Relaxed structures from a DFT study of interstitial N at the coincidence interface of Pnma NiSi(010) with two sheets of graphene

They can include metastable forms and reference structures, such as a clean host or a free molecule. Learned potentials proposed many of the starting structures, and made any amorphous part.

A periodic cell (C84NNi65Si65), relaxed in r2SCAN+rVV10 with the first 58 atoms held:
215
Lattice="5.0979 5.5565 0 -10.1958 11.1131 0 0.3987 -1.5391 21.9629" pbc="T T T"
C 0.135 -0.316 16.065
C -0.919 0.656 16.063
C 1.834 1.535 16.065
C -0.594 2.065 16.065
C 0.781 2.507 16.068
C -3.021 2.595 16.069
C -1.647 3.036 16.068
C 3.533 3.387 16.069
C 1.106 3.917 16.067
C -1.322 4.446 16.077
C 2.48 4.359 16.07
C 0.053 4.889 16.073
C -3.749 4.976 16.093
C -2.375 5.417 16.093
C 2.805 5.77 16.07
C -4.802 5.947 16.101
C 0.378 6.3 16.075
C 1.752 6.742 16.068
C -2.049 6.828 16.102
C -0.675 7.27 16.094
C -4.477 7.357 16.11
C -3.103 7.799 16.105
C -6.905 7.886 16.104
C -5.531 8.328 16.111
C -0.35 8.68 16.095
C -7.959 8.858 16.09
C 1.024 9.122 16.084
C -2.778 9.209 16.11
C -5.206 9.739 16.106
C -1.403 9.651 16.106
C -3.831 10.181 16.111
C -7.634 10.268 16.077
C -6.26 10.71 16.086
C -1.078 11.061 16.106
C -8.687 11.239 16.065
C -3.506 11.59 16.111
C -2.132 12.033 16.112
C -5.935 12.12 16.08
C -4.56 12.562 16.097
C -6.988 13.09 16.068
C -4.235 13.972 16.084
C -5.289 14.943 16.072
Si -0.189 -0.457 19.531
Si -2.741 3.088 19.543
Si 2.358 3.109 19.535
Si -5.304 5.098 19.546
Si -0.199 5.089 19.543
Si -2.754 8.647 19.548
Si -7.851 8.66 19.534
Si -5.306 10.656 19.54
Ni 0.627 1.664 19.604
Ni -1.927 6.532 19.612
Ni 3.173 6.527 19.611
Ni -4.482 7.213 19.619
Ni 0.625 7.204 19.621
Ni -7.029 12.102 19.615
Ni -1.935 12.096 19.614
Ni -4.481 12.772 19.607
Si -3.173 4.696 0.843
Si -5.728 6.561 0.839
Si -0.623 6.558 0.846
Si -8.271 10.275 0.849
Si -3.18 10.255 0.836
Si -5.725 12.129 0.84
Si -0.615 1.01 0.854
Ni -2.3 2.507 0.879
Ni 0.253 3.204 0.885
Si 1.935 4.713 0.854
Ni -7.407 8.074 0.878
Ni -2.31 8.061 0.866
Ni 0.246 8.749 0.879
Ni -4.861 8.754 0.868
Ni -7.399 13.634 0.877
Ni -4.851 14.322 0.877
Si 1.206 1.931 2.53
Si -1.356 3.789 2.523
Ni -4.776 5.286 2.516
Ni 0.333 5.291 2.523
Ni -2.224 5.968 2.513
Ni 2.893 5.978 2.539
Si -3.916 7.464 2.505
Si 1.198 7.469 2.521
Si -1.37 9.339 2.512
Si -6.458 9.361 2.517
Ni -9.856 10.862 2.534
Ni -4.772 10.859 2.512
Ni -7.309 11.542 2.529
Ni -2.23 11.528 2.507
Si -3.911 13.043 2.52
Si -6.445 14.91 2.529
Si -0.603 1.018 4.206
Ni -2.301 2.516 4.182
Ni 0.247 3.203 4.173
Si -3.174 4.695 4.179
Si 1.938 4.702 4.192
Si -5.742 6.562 4.164
Si -0.642 6.559 4.175
Ni -7.412 8.087 4.159
Ni -2.334 8.051 4.16
Ni -4.865 8.742 4.164
Ni 0.23 8.746 4.155
Si -3.192 10.239 4.158
Si -8.267 10.292 4.212
Si -5.71 12.134 4.191
Ni -7.391 13.644 4.199
Ni -4.848 14.328 4.18
Ni -4.802 5.256 5.793
Ni 0.322 5.287 5.802
Ni -2.247 5.957 5.85
Ni 2.877 5.998 5.837
Si 1.192 7.491 5.83
Si -1.395 9.296 5.838
Si -6.419 9.374 5.815
Ni -2.258 11.506 5.785
Si 1.227 1.961 5.875
Si -1.378 3.78 5.878
Si 3.786 3.776 5.901
Si -3.934 7.468 5.862
Ni -9.859 10.881 5.877
Ni -4.76 10.869 5.861
Ni -7.287 11.576 5.873
Si -3.904 13.072 5.869
Ni 0.241 3.212 7.447
Si -5.858 6.476 7.41
Ni -7.396 8.135 7.393
Ni 0.201 8.741 7.447
Si -0.667 1.084 7.496
Si 1.931 4.74 7.484
Si -0.596 6.52 7.494
Ni -2.341 7.998 7.521
Si -3.163 10.178 7.47
Si -8.222 10.271 7.521
Si -5.675 12.159 7.545
Ni -4.808 14.348 7.546
Ni -2.376 2.594 7.589
Ni 2.812 2.571 7.614
Si -3.265 4.758 7.551
Ni -4.869 8.683 7.585
Ni 0.384 -0.157 8.985
Ni -5.011 5.197 9.028
Ni 2.864 6.073 9.031
Ni 0.399 5.259 9.073
Ni -2.128 5.968 9.09
Ni -4.588 10.928 9.098
Ni -7.307 11.564 9.091
Si 1.139 1.946 9.22
Si 3.728 4.045 9.163
Si -3.963 7.233 9.16
Si 1.039 7.408 9.222
Si -6.43 9.519 9.203
Si -1.42 3.782 9.275
Si -3.455 13.003 9.297
Si -1.083 8.593 9.433
Ni -6.257 7.32 9.495
Si -2.186 10.807 9.589
Ni -5.606 13.207 9.62
N 0.217 3.369 9.671
C 0.144 -0.352 12.687
C 0.468 1.058 12.691
C 1.843 1.501 12.69
C -1.959 1.587 12.706
C -0.584 2.03 12.707
C 2.166 2.911 12.694
C -0.26 3.439 12.724
C 3.541 3.354 12.686
C 1.114 3.882 12.713
C -2.687 3.968 12.733
C -1.312 4.41 12.732
C 3.867 4.763 12.693
C 1.439 5.291 12.712
C 2.814 5.734 12.699
C -0.988 5.82 12.737
C 0.387 6.262 12.73
C 0.711 7.672 12.742
C 2.085 8.115 12.727
C -6.57 9.261 12.738
C -5.195 9.703 12.747
C -8.998 9.79 12.697
C -7.623 10.232 12.709
C -4.871 11.112 12.734
C -7.3 11.641 12.694
C -5.925 12.083 12.698
C -3.172 12.965 12.746
C -5.6 13.494 12.681
C -4.223 13.937 12.708
C -3.74 4.94 12.751
C -3.415 6.349 12.761
C -2.041 6.791 12.756
C -5.842 6.879 12.771
C -4.467 7.321 12.77
C -6.895 7.851 12.756
C -1.717 8.201 12.769
C -0.341 8.644 12.763
C -4.143 8.731 12.766
C -2.769 9.172 12.777
C -0.016 10.054 12.764
C -2.444 10.583 12.775
C -1.068 11.026 12.779
C -3.498 11.556 12.76
Si 1.61 0.403 21.15
Si -0.928 2.231 21.149
Si -3.487 5.942 21.142
Si -6.043 7.802 21.147
Si -0.936 7.793 21.148
Si -3.49 11.512 21.146
Si -6.031 13.36 21.149
Ni -4.373 3.76 21.155
Ni 0.73 3.762 21.159
Ni -1.823 4.417 21.157
Ni 3.284 4.427 21.16
Si 1.617 5.943 21.152
Ni -9.469 9.331 21.157
Ni -4.381 9.326 21.154
Ni -6.924 9.987 21.152
Ni -1.829 9.98 21.154

A periodic cell (C84NNi65Si65), relaxed in r2SCAN+rVV10 with the first 58 atoms held:
215
Lattice="5.0979 5.5565 0 -10.1958 11.1131 0 0.3987 -1.5391 21.9629" pbc="T T T"
C 0.135 -0.316 16.065
C -0.919 0.656 16.063
C 1.834 1.535 16.065
C -0.594 2.065 16.065
C 0.781 2.507 16.068
C -3.021 2.595 16.069
C -1.647 3.036 16.068
C 3.533 3.387 16.069
C 1.106 3.917 16.067
C -1.322 4.446 16.077
C 2.48 4.359 16.07
C 0.053 4.889 16.073
C -3.749 4.976 16.093
C -2.375 5.417 16.093
C 2.805 5.77 16.07
C -4.802 5.947 16.101
C 0.378 6.3 16.075
C 1.752 6.742 16.068
C -2.049 6.828 16.102
C -0.675 7.27 16.094
C -4.477 7.357 16.11
C -3.103 7.799 16.105
C -6.905 7.886 16.104
C -5.531 8.328 16.111
C -0.35 8.68 16.095
C -7.959 8.858 16.09
C 1.024 9.122 16.084
C -2.778 9.209 16.11
C -5.206 9.739 16.106
C -1.403 9.651 16.106
C -3.831 10.181 16.111
C -7.634 10.268 16.077
C -6.26 10.71 16.086
C -1.078 11.061 16.106
C -8.687 11.239 16.065
C -3.506 11.59 16.111
C -2.132 12.033 16.112
C -5.935 12.12 16.08
C -4.56 12.562 16.097
C -6.988 13.09 16.068
C -4.235 13.972 16.084
C -5.289 14.943 16.072
Si -0.189 -0.457 19.531
Si -2.741 3.088 19.543
Si 2.358 3.109 19.535
Si -5.304 5.098 19.546
Si -0.199 5.089 19.543
Si -2.754 8.647 19.548
Si -7.851 8.66 19.534
Si -5.306 10.656 19.54
Ni 0.627 1.664 19.604
Ni -1.927 6.532 19.612
Ni 3.173 6.527 19.611
Ni -4.482 7.213 19.619
Ni 0.625 7.204 19.621
Ni -7.029 12.102 19.615
Ni -1.935 12.096 19.614
Ni -4.481 12.772 19.607
Si -3.169 4.696 0.844
Si -5.726 6.563 0.837
Si -0.62 6.553 0.849
Si -3.178 10.254 0.835
Si -5.726 12.133 0.838
Si -0.612 1.012 0.854
Ni -2.299 2.508 0.88
Ni 0.251 3.205 0.881
Si 1.931 4.713 0.852
Ni -7.407 8.076 0.876
Ni -2.304 8.059 0.875
Ni 0.248 8.747 0.874
Ni -4.858 8.755 0.866
Si -8.276 10.277 0.851
Ni -7.404 13.636 0.882
Ni -4.854 14.325 0.875
Si 1.197 1.943 2.542
Si -1.346 3.785 2.526
Ni -4.769 5.283 2.512
Ni 0.336 5.289 2.534
Ni -2.218 5.962 2.522
Ni 2.888 5.977 2.532
Si -3.913 7.461 2.502
Si 1.194 7.467 2.519
Si -1.359 9.341 2.511
Si -6.457 9.367 2.508
Ni -9.862 10.869 2.537
Ni -4.771 10.862 2.506
Ni -2.227 11.529 2.503
Ni -7.315 11.551 2.525
Si -3.91 13.045 2.516
Si -6.453 14.914 2.531
Ni -2.326 8.048 4.147
Ni -7.409 8.09 4.147
Si -3.187 10.236 4.147
Si -0.615 1.019 4.21
Ni -2.305 2.509 4.168
Ni 0.249 3.205 4.213
Si -3.177 4.684 4.178
Si 1.934 4.72 4.211
Si -0.629 6.545 4.197
Si -5.737 6.562 4.157
Ni -4.864 8.746 4.154
Ni 0.234 8.735 4.167
Si -8.262 10.29 4.196
Si -5.711 12.148 4.175
Ni -7.399 13.654 4.206
Ni -4.851 14.335 4.173
Ni -4.802 5.262 5.802
Ni -2.25 5.959 5.83
Si -3.94 7.465 5.847
Si -1.396 9.307 5.825
Si -6.421 9.385 5.798
Ni -4.76 10.877 5.834
Ni -2.258 11.517 5.766
Ni -7.29 11.584 5.846
Si 1.218 1.983 5.922
Si -1.36 3.777 5.868
Si 3.776 3.799 5.893
Ni 0.328 5.277 5.869
Ni 2.877 5.986 5.872
Si 1.201 7.494 5.855
Ni -9.85 10.878 5.853
Si -3.899 13.079 5.852
Si -5.875 6.476 7.406
Ni -7.391 8.148 7.383
Si -3.172 10.203 7.449
Si -0.621 1.025 7.522
Ni -2.338 2.572 7.473
Si -3.25 4.758 7.547
Si -0.634 6.581 7.462
Ni -2.37 8.03 7.488
Ni 0.187 8.752 7.47
Si -8.215 10.289 7.51
Si -5.665 12.157 7.52
Ni -4.799 14.35 7.522
Ni 2.835 2.568 7.577
Ni 0.232 3.197 7.639
Si 1.912 4.743 7.586
Ni -4.874 8.699 7.555
Ni 0.434 -0.229 9.049
Ni -5.005 5.207 9.014
Si 3.725 4.057 9.148
Ni 0.319 5.363 9.077
Ni -2.165 6.045 9.076
Ni 2.886 6.099 9.099
Si -4.003 7.269 9.149
Ni -4.591 10.939 9.092
Ni -7.245 11.54 9.086
Si 1.223 1.863 9.185
Si -1.468 3.852 9.207
Si -6.408 9.502 9.203
Si -3.454 13.02 9.289
Si 0.998 7.54 9.352
Si -1.18 8.59 9.438
Ni -6.271 7.316 9.499
Si -2.197 10.811 9.574
Ni -5.597 13.229 9.595
N -2.444 2.444 9.657
C 0.133 -0.328 12.691
C 0.457 1.082 12.695
C 1.832 1.524 12.693
C -1.971 1.611 12.723
C -0.596 2.052 12.707
C 2.156 2.934 12.691
C 3.53 3.378 12.687
C -0.272 3.462 12.708
C 1.103 3.905 12.699
C -2.699 3.992 12.746
C -1.325 4.434 12.729
C 3.855 4.787 12.695
C 1.428 5.315 12.71
C -1 5.845 12.741
C 2.803 5.758 12.708
C 0.375 6.286 12.733
C 2.076 8.139 12.745
C -6.582 9.285 12.738
C -5.207 9.727 12.748
C -9.01 9.814 12.699
C -7.635 10.256 12.71
C -4.882 11.136 12.735
C -7.312 11.665 12.697
C -5.936 12.107 12.699
C -3.183 12.989 12.746
C -5.611 13.518 12.683
C -4.235 13.961 12.71
C -3.75 4.964 12.759
C -3.426 6.373 12.766
C -2.052 6.815 12.762
C -5.853 6.903 12.773
C -4.478 7.345 12.773
C 0.701 7.697 12.752
C -6.906 7.875 12.756
C -1.728 8.226 12.777
C -0.352 8.668 12.773
C -4.154 8.755 12.769
C -2.78 9.197 12.782
C -0.028 10.078 12.772
C -2.456 10.608 12.778
C -1.08 11.05 12.783
C -3.509 11.58 12.76
Si 1.61 0.404 21.149
Si -0.929 2.231 21.148
Si -3.484 5.943 21.144
Si -6.044 7.803 21.147
Si -0.936 7.793 21.149
Si -3.49 11.512 21.146
Ni -4.373 3.761 21.152
Ni 0.729 3.761 21.155
Ni -1.821 4.417 21.159
Ni 3.284 4.427 21.162
Si 1.617 5.941 21.15
Ni -9.47 9.331 21.156
Ni -4.38 9.327 21.152
Ni -6.926 9.988 21.156
Ni -1.828 9.981 21.156
Si -6.033 13.359 21.15

A periodic cell (C84NNi65Si65), relaxed in r2SCAN+rVV10 with the first 58 atoms held:
215
Lattice="5.0979 5.5565 0 -10.1958 11.1131 0 0.3987 -1.5391 21.9629" pbc="T T T"
C 0.135 -0.316 16.065
C -0.919 0.656 16.063
C 1.834 1.535 16.065
C -0.594 2.065 16.065
C 0.781 2.507 16.068
C -3.021 2.595 16.069
C -1.647 3.036 16.068
C 3.533 3.387 16.069
C 1.106 3.917 16.067
C -1.322 4.446 16.077
C 2.48 4.359 16.07
C 0.053 4.889 16.073
C -3.749 4.976 16.093
C -2.375 5.417 16.093
C 2.805 5.77 16.07
C -4.802 5.947 16.101
C 0.378 6.3 16.075
C 1.752 6.742 16.068
C -2.049 6.828 16.102
C -0.675 7.27 16.094
C -4.477 7.357 16.11
C -3.103 7.799 16.105
C -6.905 7.886 16.104
C -5.531 8.328 16.111
C -0.35 8.68 16.095
C -7.959 8.858 16.09
C 1.024 9.122 16.084
C -2.778 9.209 16.11
C -5.206 9.739 16.106
C -1.403 9.651 16.106
C -3.831 10.181 16.111
C -7.634 10.268 16.077
C -6.26 10.71 16.086
C -1.078 11.061 16.106
C -8.687 11.239 16.065
C -3.506 11.59 16.111
C -2.132 12.033 16.112
C -5.935 12.12 16.08
C -4.56 12.562 16.097
C -6.988 13.09 16.068
C -4.235 13.972 16.084
C -5.289 14.943 16.072
Si -0.189 -0.457 19.531
Si -2.741 3.088 19.543
Si 2.358 3.109 19.535
Si -5.304 5.098 19.546
Si -0.199 5.089 19.543
Si -2.754 8.647 19.548
Si -7.851 8.66 19.534
Si -5.306 10.656 19.54
Ni 0.627 1.664 19.604
Ni -1.927 6.532 19.612
Ni 3.173 6.527 19.611
Ni -4.482 7.213 19.619
Ni 0.625 7.204 19.621
Ni -7.029 12.102 19.615
Ni -1.935 12.096 19.614
Ni -4.481 12.772 19.607
Si -3.161 4.697 0.847
Si -5.729 6.569 0.828
Si -3.175 10.255 0.834
Si -5.73 12.137 0.836
Si -0.611 1.012 0.855
Ni -2.294 2.51 0.876
Ni 0.254 3.207 0.886
Si 1.931 4.72 0.857
Si -0.617 6.552 0.853
Ni -7.408 8.079 0.872
Ni -2.302 8.06 0.867
Ni 0.253 8.748 0.87
Ni -4.856 8.757 0.865
Si -8.277 10.281 0.851
Ni -7.404 13.641 0.885
Ni -4.855 14.328 0.872
Si 1.198 1.945 2.545
Si -1.341 3.78 2.535
Ni -4.772 5.286 2.491
Ni 0.342 5.292 2.542
Ni -2.212 5.965 2.53
Ni 2.895 5.983 2.541
Si -3.907 7.462 2.497
Si 1.208 7.473 2.517
Si -1.363 9.341 2.504
Si -6.463 9.368 2.504
Ni -9.859 10.872 2.54
Ni -4.773 10.864 2.499
Ni -2.227 11.531 2.499
Ni -7.315 11.551 2.529
Si -3.911 13.046 2.51
Si -6.447 14.919 2.531
Si -5.736 6.559 4.148
Ni -7.412 8.085 4.144
Ni 0.236 8.749 4.141
Ni -4.869 8.75 4.133
Si -3.188 10.243 4.144
Si -0.612 1.024 4.217
Ni -2.301 2.517 4.2
Ni 0.257 3.212 4.213
Si -3.181 4.684 4.162
Si 1.947 4.728 4.22
Si -0.611 6.571 4.188
Ni -2.322 8.058 4.157
Si -8.264 10.282 4.197
Si -5.705 12.146 4.175
Ni -7.391 13.656 4.202
Ni -4.848 14.332 4.174
Ni -4.791 5.272 5.799
Ni 0.336 5.302 5.847
Ni -2.251 5.974 5.785
Si -3.979 7.464 5.819
Si -1.363 9.312 5.817
Si -6.416 9.364 5.807
Ni -4.755 10.865 5.827
Ni -2.243 11.51 5.775
Ni -7.291 11.567 5.836
Si 1.226 1.971 5.905
Si -1.357 3.797 5.884
Si 3.791 3.795 5.894
Ni 2.885 6.008 5.898
Si 1.206 7.525 5.868
Ni -9.854 10.887 5.867
Si -3.889 13.065 5.853
Si -0.664 6.587 7.449
Ni -2.395 8.027 7.391
Ni -7.38 8.117 7.397
Ni 0.206 8.765 7.447
Si -3.174 10.191 7.448
Si -0.615 1.071 7.545
Si 1.931 4.707 7.546
Si -3.223 4.819 7.549
Si -5.852 6.437 7.451
Si -8.222 10.262 7.495
Si -5.675 12.142 7.498
Ni -4.799 14.324 7.526
Ni 2.84 2.544 7.559
Ni -2.308 2.621 7.599
Ni 0.255 3.222 7.584
Ni -4.871 8.683 7.564
Ni 0.425 -0.226 9.029
Ni 0.358 5.403 9.015
Ni 2.885 6.066 9.029
Si -1.383 4.018 9.143
Ni -4.945 5.178 9.099
Ni -2.178 6.175 9.121
Ni -4.66 10.903 9.072
Ni -7.25 11.499 9.07
Si 1.244 1.862 9.169
Si 3.719 4.03 9.172
Si -4.078 7.279 9.221
Si 1.179 7.507 9.179
Si -6.439 9.441 9.204
Si -3.506 12.972 9.268
Ni -6.35 7.244 9.539
Si -1.562 8.501 9.492
N 0.146 8.836 9.643
Si -2.304 10.771 9.609
Ni -5.639 13.192 9.592
C 0.141 -0.351 12.674
C 0.465 1.059 12.675
C 1.84 1.501 12.68
C -1.962 1.588 12.678
C -0.587 2.03 12.676
C 2.164 2.911 12.675
C -0.263 3.44 12.686
C 3.538 3.355 12.674
C 1.111 3.883 12.678
C -2.691 3.97 12.72
C -1.316 4.412 12.711
C 3.864 4.764 12.674
C 1.436 5.292 12.683
C 2.811 5.735 12.675
C -0.992 5.82 12.729
C 0.383 6.263 12.71
C 0.708 7.673 12.728
C 2.082 8.116 12.704
C -6.573 9.262 12.74
C -9.001 9.791 12.691
C -7.626 10.233 12.706
C -4.874 11.113 12.74
C -7.303 11.642 12.691
C -5.927 12.084 12.697
C -5.603 13.495 12.678
C -4.226 13.938 12.707
C -3.743 4.94 12.753
C -3.418 6.349 12.767
C -2.043 6.791 12.758
C -5.844 6.879 12.781
C -4.47 7.321 12.78
C -6.897 7.851 12.76
C -1.719 8.202 12.776
C -0.344 8.645 12.767
C -4.146 8.732 12.779
C -2.773 9.174 12.794
C -5.198 9.703 12.754
C -0.019 10.055 12.775
C -2.448 10.584 12.794
C -1.071 11.026 12.794
C -3.501 11.557 12.77
C -3.175 12.966 12.75
Si -0.926 2.233 21.148
Si -3.483 5.942 21.142
Si 1.618 5.94 21.148
Si -6.043 7.805 21.145
Si -0.934 7.795 21.146
Si -3.491 11.513 21.145
Si -6.034 13.361 21.149
Si 1.611 0.407 21.151
Ni -4.37 3.761 21.154
Ni 0.731 3.762 21.157
Ni -1.819 4.418 21.159
Ni 3.286 4.428 21.159
Ni -9.47 9.332 21.155
Ni -4.38 9.329 21.156
Ni -6.927 9.989 21.154
Ni -1.829 9.982 21.151

A periodic cell (C84NNi65Si65), relaxed in r2SCAN+rVV10 with the first 58 atoms held:
215
Lattice="5.0979 5.5565 0 -10.1958 11.1131 0 0.3987 -1.5391 21.9629" pbc="T T T"
C 0.135 -0.316 16.065
C -0.919 0.656 16.063
C 1.834 1.535 16.065
C -0.594 2.065 16.065
C 0.781 2.507 16.068
C -3.021 2.595 16.069
C -1.647 3.036 16.068
C 3.533 3.387 16.069
C 1.106 3.917 16.067
C -1.322 4.446 16.077
C 2.48 4.359 16.07
C 0.053 4.889 16.073
C -3.749 4.976 16.093
C -2.375 5.417 16.093
C 2.805 5.77 16.07
C -4.802 5.947 16.101
C 0.378 6.3 16.075
C 1.752 6.742 16.068
C -2.049 6.828 16.102
C -0.675 7.27 16.094
C -4.477 7.357 16.11
C -3.103 7.799 16.105
C -6.905 7.886 16.104
C -5.531 8.328 16.111
C -0.35 8.68 16.095
C -7.959 8.858 16.09
C 1.024 9.122 16.084
C -2.778 9.209 16.11
C -5.206 9.739 16.106
C -1.403 9.651 16.106
C -3.831 10.181 16.111
C -7.634 10.268 16.077
C -6.26 10.71 16.086
C -1.078 11.061 16.106
C -8.687 11.239 16.065
C -3.506 11.59 16.111
C -2.132 12.033 16.112
C -5.935 12.12 16.08
C -4.56 12.562 16.097
C -6.988 13.09 16.068
C -4.235 13.972 16.084
C -5.289 14.943 16.072
Si -0.189 -0.457 19.531
Si -2.741 3.088 19.543
Si 2.358 3.109 19.535
Si -5.304 5.098 19.546
Si -0.199 5.089 19.543
Si -2.754 8.647 19.548
Si -7.851 8.66 19.534
Si -5.306 10.656 19.54
Ni 0.627 1.664 19.604
Ni -1.927 6.532 19.612
Ni 3.173 6.527 19.611
Ni -4.482 7.213 19.619
Ni 0.625 7.204 19.621
Ni -7.029 12.102 19.615
Ni -1.935 12.096 19.614
Ni -4.481 12.772 19.607
Si -0.615 1.012 0.85
Si -3.173 4.693 0.842
Si -5.727 6.558 0.84
Si -0.622 6.55 0.849
Si -8.271 10.271 0.847
Si -3.173 10.254 0.839
Si -5.722 12.132 0.836
Ni -2.305 2.507 0.884
Ni 0.246 3.204 0.884
Si 1.924 4.71 0.851
Ni -7.402 8.073 0.879
Ni -2.306 8.059 0.869
Ni 0.245 8.745 0.872
Ni -4.855 8.752 0.863
Ni -7.402 13.633 0.877
Ni -4.849 14.321 0.871
Si 1.197 1.934 2.533
Si -1.354 3.785 2.529
Ni -4.774 5.281 2.515
Ni 0.328 5.288 2.539
Ni -2.227 5.959 2.514
Ni 2.884 5.977 2.523
Si -3.916 7.462 2.503
Si 1.184 7.47 2.527
Si -1.358 9.332 2.513
Si -6.447 9.362 2.513
Ni -9.858 10.863 2.523
Ni -4.764 10.857 2.504
Ni -7.309 11.546 2.515
Ni -2.221 11.523 2.52
Si -3.902 13.042 2.513
Si -6.448 14.915 2.518
Ni -7.399 8.088 4.149
Si -0.618 1.009 4.195
Ni -2.311 2.503 4.17
Ni 0.244 3.193 4.2
Si -3.19 4.69 4.183
Si 1.943 4.701 4.189
Si -0.654 6.548 4.188
Si -5.717 6.559 4.176
Ni -2.335 8.046 4.152
Ni -4.857 8.736 4.174
Ni 0.223 8.736 4.184
Si -3.188 10.226 4.152
Si -8.258 10.287 4.188
Si -5.7 12.145 4.169
Ni -7.391 13.645 4.181
Ni -4.845 14.333 4.162
Ni -4.801 5.26 5.84
Ni 0.318 5.26 5.811
Ni -2.253 5.943 5.844
Ni 2.878 5.976 5.849
Si 1.19 7.461 5.831
Si -1.405 9.296 5.847
Si -6.411 9.398 5.795
Ni -9.855 10.871 5.845
Ni -4.751 10.886 5.839
Ni -2.256 11.518 5.755
Ni -7.278 11.583 5.836
Si 1.225 1.943 5.872
Si -1.395 3.757 5.874
Si 3.784 3.782 5.878
Si -3.917 7.472 5.893
Si -3.891 13.09 5.854
Si -5.889 6.508 7.403
Ni -7.389 8.193 7.374
Si -0.65 1.02 7.529
Ni -2.38 2.51 7.543
Ni 0.239 3.18 7.496
Si 1.909 4.712 7.519
Si -0.639 6.498 7.476
Ni -2.345 8.052 7.52
Ni 0.178 8.718 7.452
Si -3.162 10.232 7.467
Si -8.234 10.329 7.514
Si -5.662 12.168 7.523
Ni -4.793 14.36 7.523
Ni 2.834 2.559 7.559
Si -3.246 4.683 7.56
Ni -4.861 8.715 7.595
Ni 0.341 5.239 9.038
Ni -4.939 5.317 9.041
Ni 0.391 -0.218 9.059
Si -1.399 3.819 9.116
Ni -2.197 5.899 9.069
Ni 2.842 6.052 9.057
Ni -4.564 10.984 9.1
Ni -7.272 11.597 9.089
Si 1.165 1.898 9.155
Si 3.676 4.029 9.182
Si 1.035 7.395 9.232
Si -6.409 9.579 9.198
Si -3.968 7.411 9.33
Si -3.435 13.108 9.301
Ni -6.235 7.415 9.475
Si -0.987 8.811 9.486
Si -2.169 10.962 9.57
Ni -5.582 13.236 9.595
N -2.331 7.739 9.721
C 0.146 -0.273 12.689
C 0.47 1.137 12.691
C 1.845 1.579 12.692
C -1.958 1.666 12.702
C -0.583 2.108 12.697
C 2.168 2.989 12.689
C 3.543 3.433 12.688
C -0.259 3.518 12.707
C -2.686 4.047 12.739
C 1.116 3.961 12.698
C -1.311 4.49 12.73
C 3.868 4.842 12.69
C 1.44 5.37 12.706
C 2.815 5.813 12.695
C -0.987 5.899 12.749
C 0.388 6.341 12.736
C 2.087 8.194 12.729
C -6.568 9.34 12.749
C -8.996 9.869 12.704
C -7.621 10.311 12.716
C -4.869 11.192 12.743
C -7.298 11.72 12.7
C -5.923 12.162 12.705
C -5.598 13.573 12.69
C -4.221 14.016 12.718
C -3.737 5.019 12.764
C -3.412 6.429 12.777
C -2.038 6.87 12.777
C -5.84 6.959 12.788
C -4.464 7.401 12.784
C 0.713 7.751 12.751
C -6.892 7.931 12.77
C -1.714 8.28 12.79
C -0.339 8.723 12.776
C -4.14 8.811 12.779
C -2.766 9.252 12.791
C -5.193 9.782 12.757
C -0.014 10.134 12.78
C -2.442 10.663 12.788
C -1.066 11.106 12.797
C -3.495 11.636 12.771
C -3.17 13.044 12.758
Si 1.609 0.404 21.15
Si -3.485 5.94 21.141
Si 1.616 5.94 21.149
Si -6.042 7.803 21.146
Si -0.937 7.793 21.147
Si -3.487 11.51 21.145
Si -6.033 13.36 21.148
Si -0.929 2.228 21.15
Ni -4.373 3.76 21.153
Ni 0.727 3.761 21.155
Ni -1.822 4.416 21.158
Ni 3.282 4.426 21.164
Ni -9.47 9.33 21.153
Ni -4.378 9.326 21.152
Ni -6.925 9.987 21.156
Ni -1.827 9.98 21.157
